Relaxed structures: amorphous SiO2/HfO2 with an oxide layer of 75% Cs and 25% Sc

Each slab has the added oxide between SiO2 below and HfO2 above. Learned potentials melted, quenched and relaxed it. DFT then relaxed only its middle, for up to 12 steps.

A slab (Cs6Hf24O102Sc2Si24), relaxed in r2SCAN:
158
Lattice="10.5 0 0 0 10.5 0 0 0 31" pbc="T T F"
O 4.485 0.013 5.131
O 4.401 7.62 5.193
O 4.502 2.638 5.677
Si 3.951 9.093 5.73
O 2.312 8.982 5.771
O 3.802 5.15 5.873
Si 5.057 1.201 6.128
O 6.688 1.162 6.293
O 2.048 3.235 6.505
Si 3.596 3.694 6.521
Si 4.222 6.594 6.474
O 0.42 6.954 6.908
Si 1.615 8.083 6.98
O 10.227 4.294 7.13
O 8.996 0.065 7.18
O 5.656 6.439 7.217
O 4.698 9.013 7.193
O 8.428 6.353 7.406
O 2.917 7.122 7.389
Si 7.608 0.792 7.609
O 4.47 0.941 7.645
Si 0.862 3.185 7.605
Si 9.959 5.845 7.647
O 0.477 1.61 7.788
O 0.916 9.347 7.781
Si 10.395 0.1 8.042
O 4.059 3.789 8.069
Si 6.963 6.134 8.109
Si 5.059 10.08 8.341
O 6.933 4.547 8.399
O 8.03 2.126 8.48
O 6.671 10.283 8.508
O 1.39 3.783 9.032
O 10.076 6.025 9.229
O 5.767 2.275 9.289
Si 7.107 3.184 9.26
Si 4.347 2.972 9.417
O 6.74 7.029 9.424
O 10.065 10.349 9.634
O 3.225 1.928 9.943
O 4.673 9.891 9.885
O 2.687 5.915 10.023
O 4.773 4.163 10.438
Si 1.578 4.734 10.409
O 1.998 10.009 10.583
O 7.616 3.319 10.791
Si 9.905 6.548 10.752
O 0.258 7.955 10.808
Si 0.432 9.56 10.764
Si 2.699 0.908 11.092
Si 3.803 5.262 11.084
Sc 6.49 7.172 11.296
Si 5.388 10.316 11.329
O 6.661 0.838 11.39
O 0.343 5.319 11.352
O 8.512 6.681 11.52
O 2.588 4.257 11.675
O 1.447 1.669 11.833
O 4.711 6.267 11.919
O 4.02 0.52 12.014
Si 7.526 2.143 11.966
O 5.918 8.95 11.993
O 9.162 1.79 12.139
O 10.477 10.066 12.256
Si 0.077 1.174 12.595
O 6.928 2.594 13.34
Cs 2.044 7.188 13.566
Cs 8.671 4.772 13.967
O 0.376 1.381 14.152
Cs 7.464 10.179 14.548
Cs 4.367 2.559 14.925
O 1.169 3.626 15.42
Si 0.478 2.138 15.609
O 0.268 6.079 15.911
O 9.451 2.345 16.056
O 8.153 7.335 16.266
O 1.409 1.237 16.546
Si 1.132 4.851 16.531
O 2.678 5.294 16.832
O 7.069 1.037 17.095
O 4.276 0.568 17.239
Cs 10.029 9.479 17.17
Hf 9.161 6.135 17.29
O 7.824 4.601 17.483
Hf 8.258 2.452 17.686
Cs 5.496 8.134 17.653
O 0.283 4.466 17.861
O 3.5 3.129 18.018
Hf 2.628 1.28 18.232
Si 3.381 4.719 18.245
O 4.86 5.353 18.385
Hf 5.652 1.025 18.666
O 9.259 1.36 18.939
O 6.568 2.802 18.918
O 9.594 7.172 18.907
Hf 6.586 4.826 19.223
O 1.527 10.28 19.29
O 1.306 2.382 19.415
O 2.39 5.22 19.44
O 3.926 0.79 19.762
O 6.578 10.191 19.776
O 8.947 4.578 19.91
Hf 0.672 4.175 20.044
O 7.008 6.687 20.079
Hf 0.151 0.888 20.31
O 3.927 8.06 20.339
Hf 9.01 6.701 20.769
Hf 3.014 9.795 20.912
O 6.468 4.36 21.121
O 0.51 5.997 21.173
Sc 2.546 6.754 21.155
O 10.01 2.63 21.344
O 4.12 5.489 21.545
O 9.377 10.209 21.47
Hf 8.228 3.641 21.619
Hf 7.389 10.37 21.582
O 7.197 1.886 21.715
O 1.599 8.512 21.741
O 1.719 3.754 21.78
Hf 5.529 6.96 21.771
O 1.462 0.711 21.998
O 4.359 2.523 22.226
O 7.008 8.46 22.228
O 8.75 5.388 22.339
O 4.11 10.328 22.417
O 9.569 7.72 22.503
Hf 3.411 4.141 22.909
O 4.034 7.641 22.903
Hf 0.702 2.455 23.116
Hf 0.182 9.394 23.255
Hf 5.864 2.355 23.403
Hf 0.2 5.996 23.386
O 6.464 6.263 23.394
O 6.792 0.344 23.542
O 2.247 5.714 23.687
Hf 3.151 0.623 23.922
O 10.34 4.048 23.968
Hf 8.013 7.666 24.003
O 10.299 0.88 24.064
O 2.398 2.551 24.094
O 5.032 4.175 24.196
O 1.865 9.678 24.225
O 7.82 2.755 24.26
O 0.778 7.589 24.473
Hf 2.87 7.747 24.477
O 8.955 9.346 24.621
O 4.867 1.366 24.746
O 9.076 6.088 24.709
Hf 8.588 1.004 25.18
Hf 5.674 5.888 25.219
O 3.987 9.48 25.177
Hf 5.906 9.931 25.159
O 6.472 7.959 25.329
Hf 8.713 4.131 25.394
O 3.92 6.62 25.721
O 7.058 4.89 26.193
O 7.146 0.312 26.35
O 9.311 2.475 26.299

A slab (Cs6Hf24O102Sc2Si24), relaxed in r2SCAN:
158
Lattice="10.5 0 0 0 10.5 0 0 0 30" pbc="T T F"
O 0.985 2.749 5.192
O 1.237 5.369 5.319
O 4.037 5.784 5.39
O 2.299 7.861 5.544
O 2.121 0.061 5.566
O 10.129 0.573 5.567
O 9.185 4.072 5.774
Si 1.067 1.28 5.901
Si 0.334 4.105 5.889
O 6.572 4.59 5.878
Si 2.515 6.272 5.867
O 6.233 7.219 5.938
O 8.583 8.67 5.871
O 7.373 2.01 5.954
Si 5.492 5.781 6.204
Si 7.741 3.559 6.405
Si 1.964 9.177 6.441
O 6.373 9.893 6.411
Si 9.562 9.841 6.479
Si 7.108 8.425 6.57
Si 7.122 0.737 6.969
O 0.416 9.106 6.991
O 8.574 0.166 7.496
O 1.441 1.63 7.47
O 0.587 4.054 7.49
O 2.531 6.176 7.484
O 5.068 5.57 7.764
O 2.905 9.26 7.767
O 3.155 3.699 8.034
O 7.752 3.458 8.061
O 7.347 8.009 8.13
O 6.284 1.317 8.225
Si 1.657 3.068 8.206
Si 3.575 5.255 8.319
Si 7.446 2.239 9.077
Si 2.307 9.831 9.327
O 0.708 10.459 9.38
O 8.926 1.555 9.473
O 0.887 2.717 9.627
Si 7.087 7.746 9.724
Si 10.403 1.225 9.944
O 3.604 5.463 9.884
O 3.136 0.583 9.985
O 5.972 6.605 9.953
O 2.279 8.607 10.344
O 6.918 2.784 10.451
O 8.41 7.154 10.474
O 6.652 9.123 10.486
Si 4.763 6.061 10.874
Si 1.06 2.97 11.346
Si 3.415 1.301 11.475
O 0.154 1.595 11.524
O 4.967 1.636 11.546
O 2.63 2.78 11.483
O 1.68 6.432 11.615
O 4.156 7.343 11.603
Si 2.592 7.755 11.733
Si 6.491 2.025 11.831
O 0.335 4.277 11.812
O 5.128 4.904 11.912
O 7.35 0.644 12.036
Si 8.39 6.977 12.113
Si 6.817 9.562 12.082
O 7.438 5.771 12.597
O 7.945 8.477 12.645
Si 0.704 5.706 12.682
O 9.852 6.645 12.678
O 2.898 0.583 12.768
O 6.706 3.149 12.954
O 5.547 9.52 13.009
Si 6.228 4.762 13.136
O 2.414 8.451 13.14
Sc 3.796 9.694 13.93
Cs 10.445 9.749 14.011
O 1.17 5.298 14.103
Cs 9.2 3.433 14.453
O 5.805 4.983 14.611
Cs 3.121 3.371 15.194
O 9.019 1.028 15.588
O 3.864 10.028 15.798
O 1.52 0.814 16.437
Cs 10.251 6.11 16.688
Cs 6.978 9.465 16.863
Hf 10.133 1.092 17.097
O 10.063 3.205 17.221
Cs 6.565 3.835 17.465
O 9.893 9.574 17.455
Hf 2.988 0.067 17.585
O 3.139 4.901 17.736
Sc 3.394 6.85 18.064
O 4.062 8.822 18.237
O 3.992 1.588 18.388
O 8.742 1.565 18.805
O 1.49 7.285 18.773
O 1.287 2.15 18.978
O 8.576 7.793 18.975
O 1.583 10.031 19.018
Hf 10.371 8.716 19.134
Hf 9.945 3.383 19.193
O 8.864 5.016 19.191
O 4.984 6.618 19.171
Hf 2.828 3.586 19.252
O 0.988 4.637 19.609
O 4.858 3.551 19.767
O 6.343 10.335 19.94
Hf 4.856 8.714 20.159
Hf 4.907 1.462 20.375
Hf 8.176 0.755 20.523
Hf 1.336 0.869 20.528
Hf 8.255 6.468 20.453
O 9.977 10.133 20.535
Hf 1.575 6.3 20.589
O 3.728 10.301 20.564
Hf 5.104 5.379 20.747
O 3.07 4.954 20.798
O 6.951 4.997 20.879
O 6.766 2.126 21.036
O 2.985 2.213 20.992
O 10.123 2.221 20.995
O 10.234 7.258 20.957
O 3.228 7.601 20.996
O 6.531 7.672 21.025
O 8.42 1.069 22.646
O 1.41 1.066 22.653
O 4.919 1.069 22.651
O 1.408 6.318 22.654
O 4.917 6.323 22.651
O 8.415 6.322 22.657
O 4.915 3.594 22.843
O 8.414 3.596 22.844
O 1.423 8.843 22.849
O 4.922 8.846 22.841
O 8.425 8.844 22.849
O 1.413 3.59 22.853
Hf 3.165 2.478 23.138
Hf 6.667 2.478 23.132
Hf 10.161 2.476 23.136
Hf 3.171 7.729 23.136
Hf 6.671 7.729 23.137
Hf 10.171 7.726 23.143
Hf 1.413 5.061 24.238
Hf 4.917 5.063 24.232
Hf 8.414 5.062 24.238
Hf 1.423 10.312 24.238
Hf 4.924 10.311 24.233
Hf 8.425 10.314 24.234
O 3.168 1.103 24.606
O 6.676 1.103 24.601
O 10.166 1.101 24.607
O 3.164 6.353 24.604
O 6.662 6.355 24.61
O 10.165 6.351 24.615
O 3.167 3.914 24.663
O 6.663 3.912 24.66
O 10.16 3.91 24.665
O 3.178 9.162 24.665
O 6.671 9.162 24.662
O 10.176 9.159 24.67

A slab (Cs6Hf24O102Sc2Si24), relaxed in r2SCAN:
158
Lattice="10.5 0 0 0 10.5 0 0 0 30" pbc="T T F"
O 5.09 1.649 5.246
O 3.092 10.142 5.228
O 2.459 2.173 5.261
O 7.808 2.2 5.511
O 2.63 7.328 5.535
Si 3.602 1.123 5.731
O 10.441 2.784 5.826
O 6.095 4.151 5.772
O 2.141 4.635 5.919
O 9.418 0.23 5.989
Si 6.279 2.517 5.963
O 0.182 6.115 5.981
Si 3.26 8.761 6.079
Si 1.507 3.139 6.158
Si 9.194 1.832 6.287
Si 1.749 6.162 6.311
O 4.846 8.746 6.302
O 8.343 5.433 6.418
O 9.32 8.074 6.546
O 6.265 6.781 6.718
Si 6.777 5.261 6.763
O 7.219 9.412 6.841
Si 9.443 6.507 6.917
Si 8.832 9.543 6.942
Si 6.088 8.315 7.208
O 3.617 1.126 7.362
O 6.202 2.205 7.561
O 2.619 8.9 7.556
O 1.699 2.822 7.753
O 8.988 1.961 7.912
O 1.749 6.509 7.919
O 6.53 4.688 8.263
Si 3.077 2.262 8.389
O 9.324 9.931 8.44
O 4.138 3.494 8.489
O 9.465 6.393 8.549
Si 5.746 3.326 8.64
Si 2.61 7.685 8.631
O 5.972 8.357 8.841
O 3.969 6.852 8.945
Si 9.186 0.891 9.119
O 2.976 1.61 9.859
Si 5.17 7.415 9.885
O 1.963 8.427 9.867
O 0.013 1.257 9.974
O 6.1 2.845 10.118
O 7.969 0.797 10.193
Si 9.344 6.646 10.169
O 5.963 6.107 10.39
O 8.506 7.944 10.678
O 8.501 5.391 10.867
O 0.289 6.868 10.94
O 4.641 8.221 11.146
Si 1.172 8.232 11.255
Si 0.29 0.759 11.497
Si 3.136 1.409 11.453
Si 7.013 5.669 11.53
O 0.423 9.65 11.505
Si 5.854 2.845 11.698
Si 7.917 0.645 11.808
O 3.606 10.446 11.867
O 1.601 1.573 12.048
O 4.265 2.509 12.009
O 6.37 4.313 12.233
Si 8.225 8.149 12.332
O 7.537 9.67 12.34
O 9.421 1.095 12.352
O 6.794 1.697 12.368
O 2.325 8.077 12.375
Si 3.805 8.893 12.391
O 7.108 6.896 12.591
O 9.378 7.979 13.364
Cs 0.163 4.834 13.769
O 4.462 8.753 13.788
Cs 3.998 5.777 13.904
Cs 4.765 0.971 15.206
Cs 9.464 0.167 15.402
O 2.007 3.758 15.641
Cs 6.448 7.994 15.732
O 1.837 0.242 16.072
O 2.069 6.769 16.296
O 10.318 2.471 16.842
O 4.645 5.823 16.772
Sc 2.398 8.741 16.789
Hf 1.779 2.022 16.944
Hf 2.817 4.99 17.043
Cs 9.788 6.247 17.044
O 4.228 9.331 17.007
O 3.732 3.019 17.243
O 1.275 4.022 18.396
O 1.117 8.679 18.407
O 3.44 0.923 18.643
O 8.775 0.893 18.565
Sc 5.138 6.219 18.648
O 6.168 8.103 18.613
O 5.956 0.98 18.662
O 0.876 1.069 18.733
O 6.095 4.271 18.695
O 8.891 8.164 18.8
Hf 9.932 2.756 18.862
O 8.924 4.523 18.927
Hf 4.731 2.659 18.954
Hf 4.663 9.662 18.951
O 3.535 5.044 19.09
O 3.633 7.709 19.06
Hf 9.937 9.834 19.16
Hf 7.352 0.977 20.173
Hf 7.407 4.306 20.19
Hf 2.04 4.4 20.243
Hf 2.054 8.107 20.154
Hf 7.407 8.146 20.169
Hf 2.211 1.004 20.274
O 8.515 2.584 20.412
O 3.284 2.75 20.391
O 3.245 9.753 20.476
O 0.739 2.781 20.629
O 6.623 6.24 20.552
O 1.262 6.267 20.611
O 6.038 9.707 20.622
O 8.517 9.85 20.613
O 6.05 2.682 20.682
O 0.762 9.775 20.69
O 4.409 0.992 22.298
O 9.66 0.997 22.286
O 4.405 4.487 22.3
O 9.655 4.493 22.287
O 4.406 7.983 22.3
O 9.657 7.995 22.288
O 1.689 0.992 22.482
O 6.938 0.99 22.492
O 1.685 4.496 22.484
O 6.932 4.487 22.5
O 1.687 7.994 22.484
O 6.935 7.989 22.495
Hf 0.571 2.743 22.766
Hf 5.821 2.737 22.787
Hf 0.571 6.244 22.768
Hf 5.821 6.238 22.786
Hf 0.572 9.744 22.768
Hf 5.824 9.739 22.782
Hf 3.155 0.99 23.879
Hf 8.413 0.991 23.877
Hf 3.154 4.491 23.881
Hf 8.412 4.488 23.879
Hf 3.154 7.99 23.881
Hf 8.411 7.99 23.878
O 9.708 2.743 24.244
O 9.707 6.241 24.245
O 4.45 9.74 24.249
O 9.706 9.746 24.243
O 2.008 2.743 24.295
O 4.451 2.737 24.259
O 7.265 2.737 24.312
O 2.008 6.245 24.3
O 4.451 6.236 24.259
O 7.266 6.241 24.308
O 2.007 9.742 24.303
O 7.264 9.742 24.308

A slab (Cs6Hf24O102Sc2Si24), relaxed in r2SCAN:
158
Lattice="10.5 0 0 0 10.5 0 0 0 30" pbc="T T F"
O 4.387 8.602 5.184
O 2.157 7.042 5.324
O 7.006 9.18 5.349
O 1.742 9.541 5.402
O 4.971 0.527 5.594
O 9.665 8.575 5.611
Si 2.89 8.423 5.759
Si 5.517 9.542 5.901
O 5.868 2.868 6.038
O 10.315 5.756 6.004
O 10.125 0.453 6.131
O 2.182 4.626 6.063
O 7.888 6.806 6.107
O 8.047 4.34 6.208
Si 8.16 8.385 6.183
Si 0.329 9.527 6.221
O 3.144 2.26 6.347
Si 1.388 6 6.301
Si 4.702 1.822 6.505
O 0.4 2.81 6.522
Si 8.85 5.644 6.672
Si 1.938 3.24 6.826
Si 7.188 3.207 6.93
Si 9.874 1.693 7.103
O 8.286 2.009 7.086
O 3.113 8.473 7.376
O 5.635 9.435 7.514
O 1.496 6.551 7.833
O 8.072 8.752 7.777
O 0.643 9.047 7.759
O 4.987 1.571 8.098
Cs 4.915 6.062 8.136
O 8.966 5.626 8.296
Si 1.843 8.073 8.3
O 1.97 3.516 8.411
O 6.578 3.609 8.4
O 10.328 1.296 8.588
Si 6.776 9.222 8.641
O 7.032 0.23 9.142
Si 5.55 2.587 9.23
O 4.242 3.47 9.617
Si 2.674 3.102 9.805
O 2.295 8.248 9.8
O 6.086 8.263 9.761
Si 9.188 5.562 9.928
O 2.151 1.575 10.012
Si 0.517 1.295 10.091
O 0.263 5.544 10.32
O 8.585 6.944 10.492
O 6.071 1.955 10.561
O 8.48 4.234 10.56
Si 7.102 0.566 10.769
O 10.449 2.604 10.852
O 8.178 9.635 10.858
O 0.286 10.454 10.931
O 2.293 4.023 11.047
Si 2.69 8.008 11.358
Si 5.798 8.648 11.366
O 8.218 1.553 11.461
Si 8.992 2.957 11.495
Si 1.324 5.227 11.509
Si 8.437 8.208 11.514
O 4.287 8.13 11.63
O 5.888 10.241 11.607
O 2.332 6.482 11.681
O 6.959 7.885 12.245
O 9.817 8.364 12.35
O 1.879 9.014 12.291
Si 0.359 9.668 12.386
O 0.712 4.901 12.929
O 9.094 3.439 13.02
O 0.156 10.492 13.703
Si 10.379 3.906 13.963
Cs 3.661 3.025 14.264
O 0.784 2.651 14.438
Cs 2.975 7.48 14.681
O 9.928 4.7 15.256
Hf 0.719 0.728 15.638
Cs 7.835 8.946 15.578
O 2.195 9.975 15.91
O 2.373 4.606 16.012
Cs 7.366 3.707 16.129
Sc 0.707 3.603 16.572
O 9.725 1.948 16.701
O 4.713 6.233 16.66
O 10.199 9.97 16.799
O 1.849 1.964 17.042
O 8.066 6.59 17.155
O 1.428 7.004 17.156
Cs 4.92 0.448 17.346
Hf 2.987 5.702 17.534
Sc 1.529 9.063 17.704
Hf 9.888 6.498 17.885
Hf 6.1 6.589 18.144
O 0.18 4.679 18.165
O 6.394 8.582 18.23
Hf 9.715 0.768 18.424
O 6.667 4.674 18.613
O 3.282 8.985 18.608
O 2.926 3.966 18.71
O 10.391 8.216 18.803
O 1.088 0.194 18.994
O 8.033 0.072 19.147
Hf 2.014 2.09 19.159
O 4.163 6.199 19.24
O 10.457 2.432 19.396
O 3.543 1.085 19.848
O 9.391 6.054 19.832
O 6.76 6.853 20.128
Hf 7.067 8.97 20.088
Hf 10.471 4.309 20.294
Hf 3.38 9.702 20.422
Hf 3.343 4.924 20.538
Hf 6.99 4.901 20.538
O 1.434 5.953 20.462
Hf 0.08 7.594 20.682
O 1.814 3.422 20.943
O 5.226 9.116 20.935
O 8.645 3.797 21.004
O 5.179 4.076 21
O 8.804 8.539 21.058
O 1.708 8.73 21.059
O 3.462 4.947 22.686
O 6.964 4.944 22.686
O 10.461 4.947 22.685
O 3.469 10.193 22.681
O 6.963 10.196 22.684
O 10.47 10.198 22.681
O 3.465 2.419 22.872
O 6.96 2.419 22.877
O 10.462 2.421 22.879
O 3.463 7.668 22.882
O 6.967 7.666 22.873
O 10.459 7.67 22.88
Hf 1.713 3.537 23.165
Hf 5.212 3.538 23.167
Hf 8.711 3.536 23.167
Hf 1.712 8.784 23.164
Hf 5.215 8.784 23.166
Hf 8.712 8.786 23.165
Hf 3.465 0.949 24.263
Hf 10.464 0.949 24.265
Hf 6.961 0.951 24.267
Hf 3.46 6.198 24.272
Hf 6.963 6.2 24.269
Hf 10.458 6.199 24.27
O 1.71 4.903 24.641
O 5.209 4.906 24.642
O 8.71 4.906 24.64
O 1.717 10.153 24.636
O 5.216 10.156 24.638
O 8.716 10.159 24.633
O 1.717 2.095 24.688
O 5.21 2.099 24.695
O 8.71 2.099 24.694
O 1.706 7.345 24.694
O 5.215 7.347 24.693
O 8.709 7.351 24.7

A slab (Cs6Hf24O102Sc2Si24), relaxed in r2SCAN:
158
Lattice="10.5 0 0 0 10.5 0 0 0 30" pbc="T T F"
O 2.104 0.169 5.325
O 1.002 2.716 5.262
O 2.278 7.878 5.284
O 9.487 4.816 5.379
O 1.642 5.239 5.391
O 3.65 2.209 5.527
O 10.461 9.365 5.587
Si 0.465 4.179 5.804
Si 2.14 1.703 5.877
Si 1.547 9.244 5.866
O 7.857 9.764 5.933
O 6.905 5.936 6.027
O 4.192 6.049 5.969
Si 2.596 6.413 5.989
O 9.032 7.354 5.97
O 5.622 3.816 6.126
Si 8.516 5.862 6.24
O 6.033 1.217 6.299
Si 9.152 8.893 6.398
Si 4.952 2.414 6.475
Si 5.515 5.344 6.642
Si 6.982 0.121 7.001
O 0.287 3.91 7.394
O 2.01 1.713 7.513
O 2.138 6.531 7.544
O 1.738 9.137 7.469
O 8.753 5.523 7.804
O 6.092 9.52 7.831
O 8.085 0.843 7.985
O 4.447 2.524 8.025
O 9.304 9.105 8.034
O 5.449 5.414 8.278
O 3.814 0.083 8.393
Si 2.284 7.912 8.366
Si 9.769 4.477 8.495
Si 3.244 1.565 8.555
O 3.886 8.082 8.615
Si 4.805 9.402 8.802
Si 9.103 10.445 8.939
O 8.888 3.257 9.131
O 0.129 0.151 9.473
O 10.45 5.307 9.697
O 1.358 8.106 9.691
Si 5.42 5.077 9.859
O 2.846 1.942 10.056
O 6.803 4.328 10.294
O 4.044 4.353 10.27
O 5.362 9.528 10.294
O 8.249 10.184 10.296
Cs 8.267 7.307 10.374
Si 1.058 9.582 10.377
Si 8.103 3.387 10.562
O 5.47 6.467 10.725
O 2.464 10.19 10.774
O 7.495 2.01 11.152
Si 0.043 5.059 11.334
O 1.538 4.434 11.504
Si 2.811 1.24 11.598
O 9.256 3.972 11.556
Si 3.143 4.236 11.646
Si 7.886 0.519 11.651
O 0.222 9.323 11.755
Si 5.128 9.74 11.879
O 4.152 0.445 12.295
O 3.306 2.78 12.311
O 10.271 6.259 12.3
Si 4.995 6.638 12.286
O 1.325 1.179 12.416
O 6.665 10.186 12.367
O 3.711 5.596 12.469
O 4.674 8.266 12.472
O 9.149 0.653 12.646
Si 0.203 0.059 12.875
O 6.113 6.268 13.352
Cs 1.902 7.527 14.003
Cs 8.551 7.988 14.165
Cs 10.38 3.264 14.376
O 0.351 10.055 14.351
Sc 5.862 5.657 15.258
O 7.192 4.308 15.713
O 3.938 6.04 15.813
O 6.691 7.1 16.311
O 1.52 4.138 16.686
Cs 3.905 0.681 16.87
Cs 10.11 0.056 17.231
O 9.585 2.928 17.198
O 4.465 3.606 17.294
Hf 3.153 5.064 17.261
Sc 7.962 3.964 17.403
Hf 6.713 7.364 18.207
Hf 0.441 3.732 18.338
O 1.471 8.292 18.401
O 5.521 8.931 18.407
O 9.435 5.325 18.527
O 8.499 8.128 18.467
O 6.92 2.533 18.577
O 1.487 2.079 18.683
O 6.864 5.346 18.788
O 1.55 5.611 18.775
Hf 5.329 3.736 19.11
Hf 10.445 7.106 19.103
O 4.125 5.401 19.154
O 8.686 0.34 19.861
O 3.434 10.399 19.862
O 4.228 2.523 20.077
O 10.319 8.936 20.08
O 9.118 3.384 20.247
Hf 1.896 9.047 20.229
Hf 5.012 9.176 20.274
Hf 2.405 1.88 20.407
Hf 7.706 1.895 20.358
Hf 8.172 5.132 20.41
Hf 2.66 5.744 20.486
O 3.608 7.716 20.489
Hf 8.419 8.953 20.499
O 6.561 7.719 20.587
O 9.094 6.865 20.694
O 1.652 3.846 20.826
O 6.33 0.181 20.933
O 6.544 3.824 20.93
O 1.199 7.087 20.902
O 1.219 0.338 21.011
O 7.734 2.02 22.549
O 2.487 2.024 22.561
O 2.49 5.521 22.568
O 7.737 5.527 22.552
O 2.487 9.017 22.561
O 7.735 9.018 22.556
O 5.207 2.012 22.75
O 10.462 9.02 22.749
O 10.462 2.022 22.751
O 5.212 5.515 22.758
O 10.463 5.519 22.755
O 5.21 9.013 22.756
Hf 1.078 0.269 23.041
Hf 6.324 0.265 23.039
Hf 1.08 3.77 23.05
Hf 6.323 3.764 23.033
Hf 1.081 7.27 23.046
Hf 6.329 7.265 23.044
Hf 3.743 2.011 24.146
Hf 8.99 2.019 24.135
Hf 8.99 5.519 24.138
Hf 3.743 9.011 24.147
Hf 8.993 9.019 24.138
Hf 3.746 5.512 24.151
O 2.451 0.269 24.513
O 7.699 0.275 24.507
O 2.451 3.764 24.525
O 7.698 3.771 24.501
O 2.451 7.271 24.523
O 7.7 7.27 24.517
O 4.894 0.261 24.571
O 10.14 0.269 24.564
O 4.894 3.759 24.569
O 10.138 3.768 24.571
O 4.894 7.261 24.574
O 10.14 7.271 24.565

A slab (Cs6Hf24O102Sc2Si24), relaxed in r2SCAN:
158
Lattice="10.5 0 0 0 10.5 0 0 0 30" pbc="T T F"
O 3.56 4.599 5.209
O 1.228 3.155 5.412
O 5.62 2.829 5.535
O 6.222 5.467 5.463
O 1.014 5.761 5.562
O 0.452 0.403 5.806
O 6.392 0.08 5.92
Si 5.069 4.354 5.856
Si 2.032 4.522 5.861
O 8.871 6.285 5.877
O 6.923 8.059 5.984
O 0.21 8.219 6.067
Si 7.275 6.494 6.218
Si 0.953 1.858 6.373
Si 10.4 6.647 6.363
Si 6.131 1.59 6.487
Si 10.399 9.663 6.739
Si 7.186 9.444 6.799
O 8.786 9.761 6.91
O 2.431 1.623 6.982
O 7.603 1.926 7.046
O 10.278 2.245 7.427
O 4.848 4.446 7.462
O 2.263 4.556 7.473
O 5.017 1.381 7.641
O 8.531 4.134 7.802
O 7.056 6.276 7.81
Si 8.781 2.547 7.934
O 0.083 6.417 7.973
Si 3.51 1.493 8.175
O 0.661 9.747 8.185
O 6.623 9.384 8.334
Si 3.548 4.322 8.432
Si 7.683 5.137 8.741
O 3.064 0.186 8.984
O 3.448 2.837 9.079
Si 1.68 9.972 9.413
O 8.595 2.079 9.467
Si 10.338 6.004 9.504
O 6.565 4.425 9.643
O 3.623 5.409 9.595
O 8.768 5.77 9.733
O 0.608 4.638 10.003
O 2.3 8.612 10.039
Si 6.469 9.307 9.978
O 0.883 0.485 10.407
O 4.906 9.086 10.375
O 6.927 0.294 10.555
O 0.214 7.161 10.567
O 7.288 8.079 10.645
Si 7.897 1.561 10.839
Si 3.575 8.508 11.072
Si 3.742 5.402 11.207
Si 6.555 4.353 11.27
O 7.12 2.827 11.578
Si 0.938 4.302 11.569
O 3.745 6.966 11.588
O 4.989 4.487 11.711
Si 0.261 1.13 11.754
O 9.139 1.094 11.785
O 0.683 2.725 11.902
O 2.509 4.58 11.864
O 7.295 5.608 11.924
Si 7.369 7.287 12.14
Si 10.434 7.024 12.167
O 3.103 9.445 12.314
O 0.163 5.408 12.498
O 8.96 7.46 12.579
O 0.862 0.227 12.958
O 0.969 7.99 12.955
Cs 3.675 1.946 13.243
O 6.376 7.833 13.193
Si 1.785 9.381 13.305
O 2.258 9.412 14.794
O 2.406 1.974 15.779
Cs 2.002 6.511 15.92
Cs 9.168 8.356 15.897
Cs 5.498 8.16 15.98
Cs 9.559 2.085 16.277
Cs 5.797 2.032 16.426
Sc 2.251 0.138 16.485
O 0.45 10.139 17.049
O 7.48 10.243 16.987
O 3.826 4.588 17.068
O 4.056 10.326 17.145
Sc 2.461 3.128 17.383
O 0.876 4.248 17.395
O 2.029 1.277 18.624
O 5.923 6.274 18.834
O 5.728 8.934 18.847
O 9.259 8.89 18.805
O 9.239 0.976 18.945
O 9.026 3.709 18.869
Hf 4.127 5.176 18.949
O 2.218 6.243 18.906
O 9.182 6.197 18.939
O 2.295 9.129 18.929
Hf 7.535 10.125 18.895
O 5.83 0.993 18.962
Hf 0.397 10.114 19.05
Hf 4.143 10.141 19.12
O 5.698 3.77 19.218
Hf 0.325 4.976 19.173
O 3.008 3.596 19.468
Hf 7.465 4.902 19.463
Hf 9.228 2.297 20.435
Hf 2.253 7.625 20.426
Hf 5.782 7.624 20.446
Hf 9.252 7.62 20.445
Hf 2.119 2.139 20.472
Hf 5.915 2.203 20.511
O 0.501 3.429 20.468
O 0.493 8.69 20.627
O 7.513 8.691 20.615
O 4.034 8.715 20.699
O 3.981 1.135 20.815
O 0.494 0.896 20.882
O 7.518 0.952 20.899
O 7.547 3.469 20.885
O 4.072 6.145 20.858
O 0.494 6.179 20.909
O 7.5 6.183 20.973
O 2.252 2.089 22.584
O 5.755 2.093 22.581
O 9.246 2.095 22.585
O 2.268 7.338 22.577
O 5.762 7.342 22.577
O 9.254 7.343 22.583
O 2.26 4.811 22.776
O 5.761 4.813 22.779
O 9.26 4.817 22.786
O 2.257 10.063 22.773
O 5.761 10.066 22.772
O 9.259 10.065 22.775
Hf 0.508 0.679 23.066
Hf 4.009 0.68 23.061
Hf 7.509 0.685 23.064
Hf 0.513 5.926 23.066
Hf 4.012 5.929 23.063
Hf 7.509 5.932 23.069
Hf 2.258 3.343 24.169
Hf 5.757 3.343 24.169
Hf 9.256 3.344 24.173
Hf 2.263 8.591 24.162
Hf 5.761 8.594 24.161
Hf 9.26 8.596 24.166
O 0.502 2.047 24.539
O 4.007 2.049 24.536
O 7.502 2.051 24.542
O 0.517 7.297 24.533
O 4.016 7.3 24.534
O 7.506 7.302 24.541
O 0.512 4.489 24.599
O 4.006 4.492 24.594
O 7.507 4.494 24.598
O 0.51 9.738 24.592
O 4.01 9.742 24.586
O 7.512 9.745 24.589
